Relaxed structures from a DFT study of interstitial Zn at the 30° Shockley partial in Si (Fd-3m)

They can include metastable forms and reference structures, such as a clean host or a free molecule. Learned potentials proposed many of the starting structures, and made any amorphous part.

The defect in the perfect supercell (Si576Zn, charge +1, net moment 1 μB), relaxed in r2SCAN:
577
Lattice="20.0042 -18.8602 0 20.0042 18.8602 0 0 0 15.3993" pbc="T T T"
Si 20.002 -16.501 0
Si 22.225 -15.718 0
Si 15.558 -13.356 0
Si 22.221 -13.361 0
Si 17.78 -12.572 -0.001
Si 24.444 -12.576 0.002
Si 11.114 -10.214 -0.001
Si 17.779 -10.215 -0.001
Si 24.431 -10.219 0.004
Si 13.336 -9.429 -0.001
Si 20 -9.429 0
Si 26.648 -9.427 0.016
Si 13.335 -7.072 -0.001
Si 20.001 -7.073 -0.001
Si 26.661 -7.07 0
Si 8.891 -6.286 -0.001
Si 15.558 -6.287 -0.001
Si 22.223 -6.285 0
Si 28.881 -6.276 0.015
Si 8.891 -3.929 -0.001
Si 15.558 -3.93 -0.001
Si 22.225 -3.929 -0.001
Si 28.89 -3.919 0
Si 35.567 -3.919 0.003
Si 4.446 -3.143 -0.001
Si 11.113 -3.144 -0.001
Si 17.781 -3.145 -0.001
Si 24.447 -3.141 0
Si 31.107 -3.12 0.017
Si 4.444 -0.786 -0.001
Si 11.113 -0.787 -0.001
Si 17.782 -0.788 -0.001
Si 24.449 -0.784 -0.001
Si 31.115 -0.766 0.004
Si 37.787 -0.781 0
Si 0.001 0.002 0
Si 6.667 -0.002 0
Si 13.336 -0.004 0
Si 20.004 -0.001 -0.001
Si 26.67 0.003 0
Si 33.341 0.007 0.002
Si 6.664 2.354 0
Si 13.337 2.354 0.001
Si 20.006 2.356 0
Si 26.672 2.36 -0.001
Si 33.34 2.364 0
Si 8.888 3.137 0
Si 15.56 3.137 -0.001
Si 22.228 3.143 -0.001
Si 28.894 3.147 0
Si 35.563 3.147 0
Si 8.883 5.494 0.003
Si 15.567 5.494 0.002
Si 22.23 5.5 0
Si 28.895 5.504 -0.001
Si 11.111 6.265 0.001
Si 17.788 6.283 0
Si 24.451 6.288 -0.001
Si 31.118 6.289 -0.001
Si 11.097 8.622 0.027
Si 17.791 8.639 0.002
Si 24.452 8.645 -0.001
Si 20.012 9.431 -0.001
Si 26.674 9.431 -0.001
Si 13.352 11.811 0.026
Si 20.008 11.788 0.001
Si 26.673 11.788 -0.001
Si 15.579 12.583 0.001
Si 22.231 12.575 0
Si 22.228 14.932 0
Si 17.787 15.721 0
Si 13.383 9.397 0.08
Si 18.892 -15.715 1.925
Si 18.89 -13.358 1.925
Si 25.556 -13.362 1.925
Si 14.447 -12.571 1.924
Si 21.112 -12.573 1.925
Si 14.446 -10.214 1.924
Si 21.107 -10.217 1.926
Si 27.774 -10.221 1.928
Si 10.003 -9.429 1.924
Si 16.668 -9.429 1.924
Si 23.327 -9.429 1.929
Si 29.993 -9.425 1.941
Si 10.002 -7.072 1.924
Si 16.669 -7.072 1.924
Si 23.332 -7.072 1.925
Si 30.001 -7.069 1.93
Si 12.224 -6.287 1.924
Si 18.891 -6.287 1.924
Si 25.554 -6.284 1.927
Si 32.22 -6.276 1.941
Si 5.557 -3.929 1.924
Si 12.224 -3.93 1.924
Si 18.892 -3.93 1.924
Si 25.558 -3.927 1.924
Si 32.231 -3.918 1.928
Si 7.78 -3.144 1.924
Si 14.447 -3.145 1.924
Si 21.114 -3.143 1.924
Si 27.779 -3.138 1.927
Si 34.454 -3.137 1.927
Si 1.111 -0.785 1.925
Si 7.779 -0.787 1.925
Si 14.448 -0.788 1.925
Si 21.116 -0.786 1.924
Si 27.782 -0.781 1.925
Si 34.453 -0.78 1.925
Si 3.334 0 1.925
Si 10.002 -0.003 1.925
Si 16.671 -0.004 1.924
Si 23.338 0.001 1.924
Si 30.002 0.01 1.929
Si 36.675 0.004 1.925
Si 3.332 2.357 1.925
Si 10.001 2.354 1.926
Si 16.673 2.353 1.925
Si 23.339 2.358 1.924
Si 30.005 2.366 1.926
Si 36.673 2.361 1.925
Si 5.554 3.141 1.925
Si 12.225 3.136 1.925
Si 18.895 3.141 1.924
Si 25.561 3.145 1.924
Si 32.228 3.148 1.925
Si 12.225 5.494 1.931
Si 18.898 5.498 1.926
Si 25.562 5.502 1.924
Si 32.228 5.505 1.925
Si 7.775 6.283 1.927
Si 14.455 6.258 1.934
Si 21.119 6.286 1.925
Si 27.784 6.289 1.924
Si 21.121 8.643 1.925
Si 27.785 8.646 1.924
Si 16.7 9.433 1.934
Si 23.343 9.431 1.924
Si 16.677 11.79 1.931
Si 23.341 11.788 1.925
Si 18.9 12.576 1.926
Si 25.563 12.574 1.924
Si 18.896 14.934 1.926
Si 21.118 15.718 1.925
Si 14.5 8.608 2.001
Si 20.003 -16.502 3.849
Si 22.225 -15.717 3.85
Si 15.557 -13.357 3.849
Si 22.223 -13.36 3.849
Si 17.779 -12.572 3.85
Si 24.446 -12.574 3.85
Si 11.113 -10.214 3.849
Si 17.777 -10.215 3.85
Si 13.335 -9.429 3.849
Si 13.335 -7.072 3.849
Si 20.001 -7.072 3.85
Si 26.668 -7.072 3.85
Si 8.891 -6.286 3.849
Si 15.558 -6.287 3.849
Si 22.223 -6.286 3.85
Si 8.891 -3.929 3.849
Si 15.558 -3.93 3.849
Si 22.225 -3.928 3.849
Si 28.893 -3.925 3.85
Si 4.447 -3.143 3.849
Si 11.113 -3.145 3.849
Si 17.781 -3.146 3.849
Si 24.447 -3.142 3.85
Si 4.445 -0.786 3.849
Si 11.113 -0.788 3.85
Si 17.783 -0.789 3.848
Si 24.448 -0.784 3.849
Si 37.786 -0.783 3.85
Si 0.001 0.002 3.849
Si 6.668 -0.001 3.849
Si 13.336 -0.004 3.85
Si 20.005 -0.002 3.849
Si 6.666 2.356 3.85
Si 20.007 2.356 3.849
Si 26.672 2.36 3.85
Si 33.34 2.362 3.85
Si 8.889 3.14 3.85
Si 22.228 3.143 3.849
Si 35.562 3.146 3.85
Si 22.23 5.5 3.849
Si 28.894 5.505 3.85
Si 24.452 6.288 3.849
Si 31.117 6.289 3.849
Si 24.454 8.645 3.848
Si 26.675 9.432 3.848
Si 26.673 11.789 3.849
Si 22.231 12.575 3.85
Si 22.229 14.932 3.85
Si 17.784 15.72 3.85
Si 24.443 -10.217 3.85
Si 19.999 -9.429 3.851
Si 26.665 -9.429 3.852
Si 28.889 -6.282 3.854
Si 35.566 -3.925 3.851
Si 31.115 -3.137 3.852
Si 31.117 -0.779 3.85
Si 26.67 0.003 3.85
Si 33.34 0.004 3.85
Si 13.337 2.353 3.851
Si 15.562 3.131 3.853
Si 28.893 3.149 3.851
Si 8.888 5.497 3.851
Si 15.568 5.486 3.858
Si 11.11 6.282 3.851
Si 17.787 6.283 3.851
Si 11.113 8.638 3.854
Si 17.799 8.64 3.858
Si 13.332 9.434 3.866
Si 20.017 9.431 3.853
Si 13.342 11.791 3.854
Si 20.009 11.788 3.851
Si 15.562 12.578 3.852
Si 18.892 -15.715 5.774
Si 18.89 -13.358 5.774
Si 25.557 -13.361 5.774
Si 14.446 -12.571 5.774
Si 21.113 -12.573 5.774
Si 14.445 -10.214 5.774
Si 21.111 -10.216 5.774
Si 27.78 -10.218 5.774
Si 10.002 -9.429 5.774
Si 16.666 -9.429 5.774
Si 23.333 -9.43 5.774
Si 30.002 -9.429 5.774
Si 10.002 -7.072 5.774
Si 16.668 -7.072 5.774
Si 23.334 -7.072 5.774
Si 30.006 -7.072 5.774
Si 12.224 -6.287 5.774
Si 18.89 -6.286 5.774
Si 25.556 -6.285 5.774
Si 32.226 -6.282 5.774
Si 5.557 -3.929 5.774
Si 12.224 -3.93 5.774
Si 18.892 -3.93 5.774
Si 25.559 -3.928 5.774
Si 32.23 -3.924 5.774
Si 7.78 -3.144 5.774
Si 14.447 -3.145 5.774
Si 21.114 -3.143 5.774
Si 27.78 -3.14 5.774
Si 34.453 -3.139 5.774
Si 1.112 -0.785 5.774
Si 7.779 -0.787 5.774
Si 14.448 -0.789 5.774
Si 21.115 -0.786 5.774
Si 27.782 -0.782 5.774
Si 34.452 -0.781 5.774
Si 3.334 0 5.774
Si 10.002 -0.002 5.774
Si 16.672 -0.008 5.774
Si 23.337 0.001 5.774
Si 30.004 0.005 5.774
Si 36.675 0.003 5.774
Si 16.676 2.347 5.774
Si 3.332 2.357 5.774
Si 10.001 2.355 5.774
Si 23.339 2.358 5.774
Si 30.006 2.362 5.774
Si 36.674 2.36 5.774
Si 5.555 3.142 5.774
Si 12.224 3.139 5.774
Si 18.896 3.139 5.774
Si 25.561 3.145 5.774
Si 32.228 3.147 5.774
Si 12.225 5.496 5.774
Si 18.899 5.497 5.774
Si 25.562 5.502 5.774
Si 32.228 5.504 5.774
Si 7.776 6.285 5.774
Si 14.448 6.28 5.774
Si 21.121 6.286 5.774
Si 27.783 6.29 5.774
Si 14.456 8.638 5.773
Si 21.128 8.643 5.774
Si 27.784 8.647 5.774
Si 16.677 9.432 5.774
Si 23.347 9.431 5.774
Si 16.676 11.789 5.774
Si 23.341 11.788 5.774
Si 18.897 12.576 5.774
Si 25.563 12.575 5.774
Si 18.895 14.933 5.774
Si 21.118 15.718 5.774
Si 20.003 -16.502 7.699
Si 22.225 -15.717 7.699
Si 15.557 -13.357 7.699
Si 22.223 -13.36 7.699
Si 17.779 -12.572 7.699
Si 24.446 -12.574 7.698
Si 11.113 -10.214 7.699
Si 17.777 -10.215 7.698
Si 24.444 -10.217 7.698
Si 13.335 -9.429 7.699
Si 19.998 -9.429 7.697
Si 26.666 -9.429 7.696
Si 13.335 -7.072 7.699
Si 20.001 -7.072 7.699
Si 26.668 -7.072 7.698
Si 8.891 -6.286 7.699
Si 15.557 -6.287 7.699
Si 22.223 -6.285 7.698
Si 28.888 -6.282 7.694
Si 8.891 -3.929 7.699
Si 15.558 -3.93 7.699
Si 22.225 -3.928 7.699
Si 28.893 -3.925 7.698
Si 35.566 -3.925 7.697
Si 4.447 -3.143 7.699
Si 11.113 -3.145 7.699
Si 17.781 -3.146 7.7
Si 24.447 -3.141 7.698
Si 31.115 -3.137 7.696
Si 4.445 -0.786 7.699
Si 11.113 -0.788 7.699
Si 17.783 -0.789 7.7
Si 24.448 -0.784 7.699
Si 31.117 -0.779 7.698
Si 37.786 -0.783 7.699
Si 0.001 0.002 7.699
Si 6.668 -0.001 7.699
Si 13.336 -0.004 7.699
Si 20.004 -0.001 7.699
Si 26.67 0.003 7.698
Si 33.34 0.005 7.698
Si 6.666 2.356 7.699
Si 13.338 2.353 7.697
Si 20.007 2.356 7.699
Si 26.672 2.36 7.699
Si 33.34 2.362 7.699
Si 8.889 3.14 7.698
Si 15.562 3.132 7.696
Si 22.228 3.143 7.699
Si 28.893 3.149 7.697
Si 35.562 3.146 7.699
Si 8.888 5.497 7.697
Si 15.568 5.487 7.691
Si 22.23 5.5 7.7
Si 28.895 5.505 7.698
Si 11.11 6.282 7.697
Si 17.787 6.283 7.698
Si 24.452 6.288 7.7
Si 31.117 6.289 7.699
Si 11.113 8.638 7.695
Si 17.799 8.641 7.69
Si 24.454 8.645 7.7
Si 13.331 9.434 7.68
Si 20.017 9.431 7.696
Si 26.675 9.432 7.7
Si 13.342 11.791 7.694
Si 20.009 11.788 7.698
Si 26.673 11.788 7.699
Si 15.562 12.578 7.697
Si 22.231 12.575 7.699
Si 22.229 14.932 7.699
Si 17.784 15.72 7.698
Si 14.5 8.608 9.545
Si 18.892 -15.716 9.623
Si 18.89 -13.359 9.623
Si 25.556 -13.362 9.622
Si 14.447 -12.571 9.623
Si 21.112 -12.574 9.623
Si 14.446 -10.214 9.624
Si 21.107 -10.217 9.621
Si 27.775 -10.221 9.62
Si 10.003 -9.429 9.624
Si 16.668 -9.429 9.624
Si 23.327 -9.429 9.618
Si 29.993 -9.424 9.607
Si 10.002 -7.072 9.624
Si 16.668 -7.072 9.624
Si 23.332 -7.072 9.623
Si 30.001 -7.069 9.618
Si 12.224 -6.286 9.624
Si 18.891 -6.287 9.624
Si 25.554 -6.284 9.621
Si 32.219 -6.276 9.608
Si 5.557 -3.929 9.624
Si 12.224 -3.929 9.624
Si 18.892 -3.93 9.624
Si 25.558 -3.927 9.623
Si 32.231 -3.919 9.62
Si 7.78 -3.144 9.624
Si 14.447 -3.145 9.624
Si 21.114 -3.143 9.624
Si 27.779 -3.138 9.621
Si 34.453 -3.137 9.621
Si 1.111 -0.785 9.623
Si 7.779 -0.787 9.623
Si 14.448 -0.788 9.624
Si 21.116 -0.786 9.624
Si 27.782 -0.78 9.623
Si 34.452 -0.78 9.623
Si 3.334 0 9.624
Si 10.002 -0.003 9.624
Si 16.671 -0.004 9.624
Si 23.337 0.001 9.624
Si 30.002 0.011 9.619
Si 36.675 0.003 9.623
Si 3.332 2.357 9.623
Si 10.001 2.354 9.623
Si 16.673 2.353 9.623
Si 23.339 2.358 9.624
Si 30.005 2.366 9.622
Si 36.673 2.361 9.623
Si 5.554 3.141 9.623
Si 12.225 3.136 9.623
Si 18.895 3.141 9.624
Si 25.561 3.145 9.624
Si 32.228 3.148 9.623
Si 12.225 5.494 9.618
Si 18.898 5.498 9.623
Si 25.562 5.502 9.624
Si 32.228 5.505 9.623
Si 7.774 6.283 9.621
Si 14.454 6.258 9.615
Si 21.119 6.286 9.624
Si 27.784 6.289 9.624
Si 21.121 8.643 9.623
Si 27.785 8.646 9.624
Si 16.7 9.433 9.615
Si 23.343 9.431 9.624
Si 16.677 11.79 9.617
Si 23.34 11.788 9.624
Si 18.899 12.576 9.623
Si 25.563 12.574 9.624
Si 18.895 14.934 9.623
Si 21.118 15.718 9.624
Si 20.002 -16.501 11.548
Si 22.225 -15.718 11.548
Si 15.558 -13.356 11.548
Si 22.221 -13.361 11.548
Si 17.78 -12.572 11.549
Si 24.444 -12.576 11.546
Si 11.114 -10.214 11.549
Si 17.779 -10.215 11.549
Si 24.43 -10.219 11.544
Si 13.336 -9.429 11.549
Si 20 -9.429 11.548
Si 26.647 -9.427 11.531
Si 13.335 -7.072 11.549
Si 20.001 -7.073 11.549
Si 26.661 -7.07 11.548
Si 8.891 -6.286 11.549
Si 15.558 -6.287 11.549
Si 22.223 -6.285 11.548
Si 28.881 -6.277 11.533
Si 8.891 -3.929 11.549
Si 15.558 -3.93 11.549
Si 22.225 -3.928 11.549
Si 28.889 -3.919 11.548
Si 35.567 -3.919 11.545
Si 4.446 -3.143 11.549
Si 11.113 -3.144 11.549
Si 17.781 -3.145 11.549
Si 24.446 -3.141 11.548
Si 31.106 -3.12 11.531
Si 4.444 -0.787 11.549
Si 11.113 -0.787 11.549
Si 17.782 -0.788 11.549
Si 24.449 -0.784 11.549
Si 31.114 -0.766 11.544
Si 37.787 -0.781 11.548
Si 0.001 0.002 11.548
Si 6.667 -0.003 11.549
Si 13.336 -0.003 11.549
Si 20.004 -0.001 11.549
Si 26.67 0.003 11.548
Si 33.341 0.007 11.547
Si 6.664 2.354 11.548
Si 13.337 2.354 11.548
Si 20.006 2.356 11.549
Si 26.672 2.36 11.549
Si 33.34 2.364 11.548
Si 8.888 3.137 11.548
Si 15.561 3.136 11.548
Si 22.228 3.143 11.549
Si 28.894 3.148 11.549
Si 35.563 3.147 11.548
Si 8.883 5.495 11.545
Si 15.567 5.494 11.546
Si 22.23 5.5 11.549
Si 28.895 5.504 11.549
Si 11.111 6.264 11.548
Si 17.787 6.283 11.549
Si 24.451 6.288 11.549
Si 31.118 6.289 11.549
Si 11.097 8.621 11.521
Si 17.792 8.639 11.546
Si 24.452 8.645 11.549
Si 13.384 9.397 11.466
Si 20.012 9.431 11.549
Si 26.674 9.431 11.549
Si 13.353 11.811 11.522
Si 20.008 11.788 11.548
Si 26.673 11.788 11.549
Si 15.579 12.584 11.548
Si 22.231 12.574 11.549
Si 22.228 14.932 11.549
Si 17.787 15.722 11.548
Si 18.894 -15.713 13.474
Si 18.891 -13.356 13.474
Si 25.544 -13.371 13.473
Si 14.447 -12.571 13.474
Si 21.114 -12.572 13.474
Si 27.686 -10.251 13.473
Si 14.446 -10.214 13.474
Si 21.11 -10.216 13.474
Si 29.91 -9.462 13.474
Si 10.003 -9.429 13.474
Si 16.668 -9.429 13.474
Si 23.331 -9.428 13.474
Si 10.002 -7.072 13.474
Si 16.669 -7.072 13.474
Si 23.332 -7.072 13.474
Si 29.973 -7.049 13.474
Si 12.225 -6.287 13.474
Si 18.891 -6.287 13.474
Si 25.554 -6.283 13.473
Si 32.228 -6.186 13.474
Si 5.557 -3.929 13.474
Si 12.225 -3.929 13.474
Si 18.892 -3.93 13.474
Si 25.557 -3.926 13.474
Si 32.229 -3.825 13.473
Si 7.779 -3.144 13.474
Si 14.447 -3.145 13.474
Si 21.114 -3.143 13.474
Si 27.778 -3.138 13.473
Si 34.472 -3.12 13.474
Si 1.11 -0.786 13.474
Si 7.778 -0.787 13.474
Si 14.448 -0.787 13.474
Si 21.116 -0.786 13.474
Si 27.782 -0.78 13.474
Si 34.457 -0.767 13.474
Si 3.332 -0.003 13.474
Si 10.001 -0.003 13.474
Si 16.671 -0.003 13.474
Si 23.337 0.001 13.474
Si 30.003 0.007 13.473
Si 36.681 0.01 13.474
Si 3.328 2.353 13.473
Si 9.999 2.354 13.474
Si 16.673 2.354 13.474
Si 23.339 2.358 13.474
Si 30.005 2.364 13.474
Si 36.676 2.366 13.474
Si 5.55 3.134 13.473
Si 12.224 3.133 13.474
Si 18.895 3.141 13.474
Si 25.561 3.145 13.474
Si 32.229 3.147 13.474
Si 12.224 5.49 13.474
Si 18.898 5.498 13.474
Si 25.562 5.502 13.474
Si 32.229 5.504 13.474
Si 7.764 6.259 13.474
Si 14.449 6.264 13.474
Si 21.119 6.286 13.474
Si 27.784 6.289 13.474
Si 14.48 8.621 13.473
Si 21.121 8.643 13.474
Si 27.785 8.646 13.474
Si 16.692 9.436 13.474
Si 23.342 9.431 13.474
Zn 12.226 10.214 13.472
Si 16.68 11.791 13.474
Si 23.34 11.788 13.474
Si 18.902 12.577 13.474
Si 25.562 12.574 13.474
Si 18.895 14.934 13.474
Si 21.118 15.717 13.474
